Relaxed structures from a DFT study of cyclo[CH(CH(CH3)2)CH2CH2CH(CH3)CH2CH2] adsorbed on Ru(10-15)

They can include metastable forms and reference structures, such as a clean host or a free molecule. Learned potentials proposed many of the starting structures, and made any amorphous part.

A slab (C10H20Ru100), relaxed in rev-vdW-DF2 with the first 50 atoms held:
130
Lattice="14.2115 0 0 -6.4626 11.9131 0 0 0 25" pbc="T T F"
Ru 7.378 0.919 6
Ru 6.086 3.301 6
Ru 4.793 5.684 6
Ru 3.501 8.067 6
Ru 2.208 10.449 6
Ru 0.273 0.148 6.134
Ru -1.02 2.53 6.134
Ru -2.312 4.913 6.134
Ru -3.605 7.296 6.134
Ru -4.897 9.678 6.134
Ru 4.793 1.058 6.803
Ru 3.501 3.441 6.803
Ru 2.208 5.824 6.803
Ru 0.916 8.206 6.803
Ru -0.377 10.589 6.803
Ru 11.899 0.287 6.937
Ru 10.607 2.67 6.937
Ru 9.314 5.053 6.937
Ru 8.022 7.435 6.937
Ru 6.729 9.818 6.937
Ru 2.208 1.198 7.607
Ru 0.916 3.581 7.607
Ru -0.377 5.963 7.607
Ru -1.669 8.346 7.607
Ru -2.962 10.729 7.607
Ru 9.314 0.427 7.741
Ru 8.022 2.81 7.741
Ru 6.729 5.192 7.741
Ru 5.437 7.575 7.741
Ru 4.144 9.957 7.741
Ru -0.377 1.338 8.411
Ru -1.669 3.72 8.411
Ru -2.962 6.103 8.411
Ru -4.254 8.485 8.411
Ru -5.547 10.868 8.411
Ru 6.729 0.567 8.544
Ru 5.437 2.949 8.544
Ru 4.144 5.332 8.544
Ru 2.852 7.714 8.544
Ru 1.559 10.097 8.544
Ru 11.25 1.477 9.214
Ru 9.957 3.86 9.214
Ru 8.665 6.242 9.214
Ru 7.372 8.625 9.214
Ru 6.08 11.008 9.214
Ru 4.144 0.706 9.348
Ru 2.852 3.089 9.348
Ru 1.559 5.471 9.348
Ru 0.267 7.854 9.348
Ru -1.026 10.237 9.348
Ru 8.669 1.619 10.017
Ru 7.375 4.006 10.011
Ru 6.089 6.389 10.01
Ru 4.798 8.769 10.011
Ru 3.502 11.147 10.011
Ru 1.569 0.852 10.115
Ru 0.275 3.233 10.116
Ru -1.016 5.614 10.116
Ru -2.307 7.996 10.114
Ru -3.599 10.381 10.111
Ru 6.081 1.758 10.797
Ru 4.785 4.139 10.795
Ru 3.49 6.521 10.798
Ru 2.199 8.905 10.795
Ru 0.91 11.29 10.796
Ru 13.175 0.984 10.94
Ru 11.887 3.365 10.95
Ru 10.592 5.742 10.941
Ru 9.293 8.128 10.935
Ru 8.004 10.507 10.934
Ru 10.583 1.113 11.714
Ru 3.477 1.883 11.654
Ru 9.29 3.498 11.714
Ru 2.18 4.266 11.653
Ru 8.002 5.882 11.739
Ru 0.887 6.651 11.654
Ru 6.71 8.264 11.746
Ru -0.404 9.037 11.654
Ru 5.417 10.646 11.739
Ru -1.692 11.418 11.653
Ru 0.876 2.018 12.335
Ru -0.418 4.403 12.34
Ru -1.712 6.786 12.336
Ru -2.997 9.169 12.33
Ru -4.291 11.554 12.33
Ru 7.982 1.249 12.471
Ru 6.677 3.632 12.468
Ru 5.385 6.007 12.472
Ru 4.092 8.391 12.471
Ru 2.806 10.769 12.468
Ru 12.594 2.188 13.118
Ru 11.286 4.599 13.118
Ru 9.997 6.989 13.082
Ru 8.714 9.353 13.086
Ru 7.431 11.719 13.082
Ru 5.475 1.442 13.249
Ru 4.186 3.823 13.231
Ru 2.899 6.197 13.234
Ru 1.611 8.571 13.231
Ru 0.318 10.95 13.249
H 11.242 1.372 14.474
H 9.857 3.913 14.47
H 8.858 1.721 14.797
H 6.275 1.77 15.256
H 1.041 11.433 15.257
C 11.544 1.75 15.496
H 12.469 2.367 15.466
C 10.336 3.964 15.494
H 11.354 4.41 15.467
H -1.453 11.533 15.644
C 9.023 1.812 15.902
H 7.748 3.577 15.962
H 3.357 11.697 15.963
H 11.789 0.842 16.064
C 10.373 2.548 16.086
H 9.703 4.662 16.058
C 6.514 1.861 16.355
C 1.246 11.587 16.356
C 9.053 0.389 16.476
C 7.842 2.606 16.475
C -1.251 11.642 16.728
H 5.691 2.457 16.784
H 1.304 10.573 16.786
C 6.537 0.454 16.945
H 4.368 0.285 17.166
H 10.555 2.649 17.175
H -1.238 10.632 17.165
H 9.344 0.434 17.544
H 8.037 2.826 17.544
H 6.714 0.551 18.036

A slab (C10H20Ru100), relaxed in rev-vdW-DF2 with the first 50 atoms held:
130
Lattice="14.2115 0 0 -6.4626 11.9131 0 0 0 25" pbc="T T F"
Ru 7.378 0.919 6
Ru 6.086 3.301 6
Ru 4.793 5.684 6
Ru 3.501 8.067 6
Ru 2.208 10.449 6
Ru 0.273 0.148 6.134
Ru -1.02 2.53 6.134
Ru -2.312 4.913 6.134
Ru -3.605 7.296 6.134
Ru -4.897 9.678 6.134
Ru 4.793 1.058 6.803
Ru 3.501 3.441 6.803
Ru 2.208 5.824 6.803
Ru 0.916 8.206 6.803
Ru -0.377 10.589 6.803
Ru 11.899 0.287 6.937
Ru 10.607 2.67 6.937
Ru 9.314 5.053 6.937
Ru 8.022 7.435 6.937
Ru 6.729 9.818 6.937
Ru 2.208 1.198 7.607
Ru 0.916 3.581 7.607
Ru -0.377 5.963 7.607
Ru -1.669 8.346 7.607
Ru -2.962 10.729 7.607
Ru 9.314 0.427 7.741
Ru 8.022 2.81 7.741
Ru 6.729 5.192 7.741
Ru 5.437 7.575 7.741
Ru 4.144 9.957 7.741
Ru -0.377 1.338 8.411
Ru -1.669 3.72 8.411
Ru -2.962 6.103 8.411
Ru -4.254 8.485 8.411
Ru -5.547 10.868 8.411
Ru 6.729 0.567 8.544
Ru 5.437 2.949 8.544
Ru 4.144 5.332 8.544
Ru 2.852 7.714 8.544
Ru 1.559 10.097 8.544
Ru 11.25 1.477 9.214
Ru 9.957 3.86 9.214
Ru 8.665 6.242 9.214
Ru 7.372 8.625 9.214
Ru 6.08 11.008 9.214
Ru 4.144 0.706 9.348
Ru 2.852 3.089 9.348
Ru 1.559 5.471 9.348
Ru 0.267 7.854 9.348
Ru -1.026 10.237 9.348
Ru 8.669 1.621 10.01
Ru 7.378 4.005 10.011
Ru 6.089 6.388 10.011
Ru 4.797 8.769 10.013
Ru 3.502 11.148 10.013
Ru 1.57 0.851 10.114
Ru 0.276 3.233 10.114
Ru -1.015 5.615 10.115
Ru -2.308 7.996 10.114
Ru -3.599 10.381 10.113
Ru 6.078 1.757 10.799
Ru 4.786 4.139 10.797
Ru 3.49 6.522 10.798
Ru 2.202 8.908 10.8
Ru 0.908 11.287 10.799
Ru 13.176 0.984 10.939
Ru 11.89 3.366 10.95
Ru 10.592 5.741 10.943
Ru 9.294 8.126 10.935
Ru 8.003 10.507 10.936
Ru 10.584 1.116 11.712
Ru 3.478 1.884 11.65
Ru 9.291 3.497 11.721
Ru 2.18 4.269 11.652
Ru 8.002 5.881 11.74
Ru 0.89 6.654 11.653
Ru 6.711 8.263 11.743
Ru -0.402 9.034 11.653
Ru 5.419 10.648 11.73
Ru -1.693 11.416 11.653
Ru 0.88 2.017 12.332
Ru -0.412 4.41 12.336
Ru -1.709 6.784 12.335
Ru -2.998 9.168 12.329
Ru -4.292 11.553 12.329
Ru 7.967 1.243 12.476
Ru 6.678 3.623 12.474
Ru 5.385 6.005 12.472
Ru 4.097 8.388 12.474
Ru 2.8 10.781 12.477
Ru 12.618 2.203 13.114
Ru 11.288 4.598 13.117
Ru 9.997 6.988 13.084
Ru 8.714 9.349 13.087
Ru 7.429 11.714 13.085
Ru 5.485 1.434 13.237
Ru 4.19 3.815 13.234
Ru 2.9 6.191 13.235
Ru 1.607 8.579 13.247
Ru 0.312 10.966 13.236
H 11.193 1.548 14.363
H 9.998 3.871 14.634
H 5.059 9.123 14.861
H 3.65 11.322 14.993
H 8.942 1.783 15.238
H 12.689 2.168 15.322
H 6.069 11.601 15.271
C 11.687 1.667 15.388
H 11.569 4.43 15.457
H 2.483 9.179 15.542
C 10.578 3.944 15.598
C 11.845 0.251 15.938
C 5.244 9.183 15.951
C 4.034 11.44 16.037
H 6.257 9.591 16.083
C 10.721 2.541 16.19
H 9.979 4.612 16.233
C 9.37 1.82 16.262
H 5.247 8.153 16.337
C 2.831 9.263 16.596
C 4.162 10.021 16.639
C 9.492 0.397 16.81
H 2.034 11.842 16.792
H 12.332 0.289 16.932
H 8.66 2.405 16.871
H 2.949 8.24 16.981
H 11.131 2.638 17.215
H 2.031 9.753 17.168
H 4.448 10.145 17.704
H 9.804 0.436 17.872

A slab (C10H20Ru100), relaxed in rev-vdW-DF2 with the first 50 atoms held:
130
Lattice="14.2115 0 0 -6.4626 11.9131 0 0 0 25" pbc="T T F"
Ru 7.378 0.919 6
Ru 6.086 3.301 6
Ru 4.793 5.684 6
Ru 3.501 8.067 6
Ru 2.208 10.449 6
Ru 0.273 0.148 6.134
Ru -1.02 2.53 6.134
Ru -2.312 4.913 6.134
Ru -3.605 7.296 6.134
Ru -4.897 9.678 6.134
Ru 4.793 1.058 6.803
Ru 3.501 3.441 6.803
Ru 2.208 5.824 6.803
Ru 0.916 8.206 6.803
Ru -0.377 10.589 6.803
Ru 11.899 0.287 6.937
Ru 10.607 2.67 6.937
Ru 9.314 5.053 6.937
Ru 8.022 7.435 6.937
Ru 6.729 9.818 6.937
Ru 2.208 1.198 7.607
Ru 0.916 3.581 7.607
Ru -0.377 5.963 7.607
Ru -1.669 8.346 7.607
Ru -2.962 10.729 7.607
Ru 9.314 0.427 7.741
Ru 8.022 2.81 7.741
Ru 6.729 5.192 7.741
Ru 5.437 7.575 7.741
Ru 4.144 9.957 7.741
Ru -0.377 1.338 8.411
Ru -1.669 3.72 8.411
Ru -2.962 6.103 8.411
Ru -4.254 8.485 8.411
Ru -5.547 10.868 8.411
Ru 6.729 0.567 8.544
Ru 5.437 2.949 8.544
Ru 4.144 5.332 8.544
Ru 2.852 7.714 8.544
Ru 1.559 10.097 8.544
Ru 11.25 1.477 9.214
Ru 9.957 3.86 9.214
Ru 8.665 6.242 9.214
Ru 7.372 8.625 9.214
Ru 6.08 11.008 9.214
Ru 4.144 0.706 9.348
Ru 2.852 3.089 9.348
Ru 1.559 5.471 9.348
Ru 0.267 7.854 9.348
Ru -1.026 10.237 9.348
Ru 8.669 1.621 10.01
Ru 7.378 4.005 10.011
Ru 6.089 6.388 10.01
Ru 4.797 8.769 10.014
Ru 3.501 11.148 10.014
Ru 1.57 0.851 10.114
Ru 0.276 3.233 10.115
Ru -1.016 5.615 10.115
Ru -2.308 7.996 10.114
Ru -3.599 10.381 10.113
Ru 6.078 1.757 10.799
Ru 4.786 4.139 10.797
Ru 3.49 6.522 10.798
Ru 2.202 8.908 10.8
Ru 0.907 11.287 10.798
Ru 13.175 0.984 10.94
Ru 10.592 5.741 10.943
Ru 9.294 8.126 10.935
Ru 8.002 10.507 10.936
Ru 11.889 3.365 10.95
Ru 3.477 1.884 11.65
Ru 10.584 1.116 11.71
Ru 9.29 3.497 11.719
Ru 2.18 4.269 11.652
Ru 8.001 5.881 11.74
Ru 0.89 6.654 11.653
Ru 6.711 8.263 11.744
Ru -0.403 9.034 11.652
Ru 5.419 10.648 11.73
Ru -1.694 11.416 11.652
Ru 0.878 2.017 12.333
Ru -0.414 4.409 12.338
Ru -1.71 6.784 12.336
Ru -2.998 9.167 12.329
Ru -4.293 11.553 12.329
Ru 7.966 1.244 12.476
Ru 6.677 3.623 12.473
Ru 5.385 6.005 12.471
Ru 4.098 8.387 12.473
Ru 2.799 10.781 12.477
Ru 12.614 2.2 13.116
Ru 11.288 4.598 13.118
Ru 9.997 6.988 13.084
Ru 8.713 9.35 13.087
Ru 7.428 11.714 13.085
Ru 5.484 1.434 13.237
Ru 4.19 3.815 13.234
Ru 2.899 6.189 13.234
Ru 1.605 8.578 13.249
Ru 0.309 10.966 13.235
H 11.164 1.532 14.341
H 9.964 3.861 14.595
H 4.994 9.098 14.853
H 3.589 11.297 14.939
H 8.888 1.77 15.149
H 12.63 2.138 15.349
H 5.997 11.573 15.283
C 11.625 1.643 15.383
H 11.517 4.406 15.465
H 2.394 9.164 15.466
C 10.519 3.924 15.575
C 11.759 0.224 15.932
C 5.149 9.158 15.948
C 3.942 11.418 15.994
H 6.158 9.563 16.108
C 9.283 1.803 16.186
C 10.638 2.517 16.16
H 9.906 4.592 16.198
H 5.137 8.127 16.335
C 2.718 9.246 16.531
C 4.05 10 16.603
C 9.378 0.377 16.733
H 1.918 11.827 16.677
H 8.555 2.389 16.772
H 12.218 0.258 16.939
H 2.823 8.222 16.918
H 1.906 9.739 17.08
H 11.017 2.605 17.199
H 4.307 10.127 17.676
H 9.651 0.41 17.807

A slab (C10H20Ru100), relaxed in rev-vdW-DF2 with the first 50 atoms held:
130
Lattice="14.2115 0 0 -6.4626 11.9131 0 0 0 25" pbc="T T F"
Ru 7.378 0.919 6
Ru 6.086 3.301 6
Ru 4.793 5.684 6
Ru 3.501 8.067 6
Ru 2.208 10.449 6
Ru 0.273 0.148 6.134
Ru -1.02 2.53 6.134
Ru -2.312 4.913 6.134
Ru -3.605 7.296 6.134
Ru -4.897 9.678 6.134
Ru 4.793 1.058 6.803
Ru 3.501 3.441 6.803
Ru 2.208 5.824 6.803
Ru 0.916 8.206 6.803
Ru -0.377 10.589 6.803
Ru 11.899 0.287 6.937
Ru 10.607 2.67 6.937
Ru 9.314 5.053 6.937
Ru 8.022 7.435 6.937
Ru 6.729 9.818 6.937
Ru 2.208 1.198 7.607
Ru 0.916 3.581 7.607
Ru -0.377 5.963 7.607
Ru -1.669 8.346 7.607
Ru -2.962 10.729 7.607
Ru 9.314 0.427 7.741
Ru 8.022 2.81 7.741
Ru 6.729 5.192 7.741
Ru 5.437 7.575 7.741
Ru 4.144 9.957 7.741
Ru -0.377 1.338 8.411
Ru -1.669 3.72 8.411
Ru -2.962 6.103 8.411
Ru -4.254 8.485 8.411
Ru -5.547 10.868 8.411
Ru 6.729 0.567 8.544
Ru 5.437 2.949 8.544
Ru 4.144 5.332 8.544
Ru 2.852 7.714 8.544
Ru 1.559 10.097 8.544
Ru 11.25 1.477 9.214
Ru 9.957 3.86 9.214
Ru 8.665 6.242 9.214
Ru 7.372 8.625 9.214
Ru 6.08 11.008 9.214
Ru 4.144 0.706 9.348
Ru 2.852 3.089 9.348
Ru 1.559 5.471 9.348
Ru 0.267 7.854 9.348
Ru -1.026 10.237 9.348
Ru 8.673 1.621 10.012
Ru 7.38 4.003 10.019
Ru 6.086 6.384 10.011
Ru 4.794 8.772 10.01
Ru 3.504 11.152 10.01
Ru 1.569 0.848 10.113
Ru 0.277 3.233 10.112
Ru -1.014 5.615 10.113
Ru -2.308 7.999 10.115
Ru -3.6 10.38 10.116
Ru 6.079 1.757 10.796
Ru 4.789 4.142 10.799
Ru 3.491 6.52 10.797
Ru 2.2 8.904 10.798
Ru 0.906 11.286 10.797
Ru 13.172 0.976 10.935
Ru 11.88 3.359 10.935
Ru 10.588 5.742 10.936
Ru 9.296 8.13 10.94
Ru 8.008 10.508 10.942
Ru 10.586 1.116 11.745
Ru 3.473 1.886 11.651
Ru 9.294 3.497 11.745
Ru 2.183 4.268 11.653
Ru 8.003 5.881 11.729
Ru 0.89 6.648 11.652
Ru 6.707 8.264 11.723
Ru -0.406 9.034 11.651
Ru 5.416 10.647 11.739
Ru -1.697 11.418 11.653
Ru 0.879 2.021 12.331
Ru -0.416 4.401 12.33
Ru -1.706 6.786 12.329
Ru -3.001 9.166 12.337
Ru -4.293 11.551 12.336
Ru 7.975 1.235 12.468
Ru 6.689 3.626 12.473
Ru 5.387 6.018 12.474
Ru 4.089 8.392 12.473
Ru 2.799 10.772 12.472
Ru 12.589 2.2 13.085
Ru 11.296 4.582 13.085
Ru 10.019 6.949 13.08
Ru 8.695 9.35 13.105
Ru 7.412 11.75 13.085
Ru 5.477 1.414 13.244
Ru 4.172 3.818 13.249
Ru 2.889 6.207 13.233
Ru 1.604 8.58 13.234
Ru 0.316 10.954 13.234
H 8.205 8.086 14.625
H 7.306 3.904 14.821
H 6.393 6.422 14.8
H 5.552 8.836 14.822
H 4.865 4.276 15.232
H 5.761 1.91 15.346
H 8.637 5.827 15.539
C 8.178 8.422 15.713
H 8.257 9.519 15.79
C 7.496 4.048 15.914
C 6.578 6.436 15.906
C 5.712 8.849 15.916
H 8.387 3.435 16.136
C 7.783 5.524 16.174
H 9.071 7.983 16.177
H 5.947 9.887 16.197
C 5.072 4.41 16.337
H 4.431 6.464 16.254
C 6.855 7.907 16.301
C 6.009 2.059 16.43
H 4.762 8.58 16.397
H 6.886 1.432 16.643
C 5.313 5.896 16.59
C 6.277 3.537 16.68
H 4.163 4.065 16.856
H 5.147 1.686 17.002
H 8.111 5.654 17.225
H 6.97 7.929 17.404
H 5.398 6.059 17.683
H 6.478 3.664 17.765
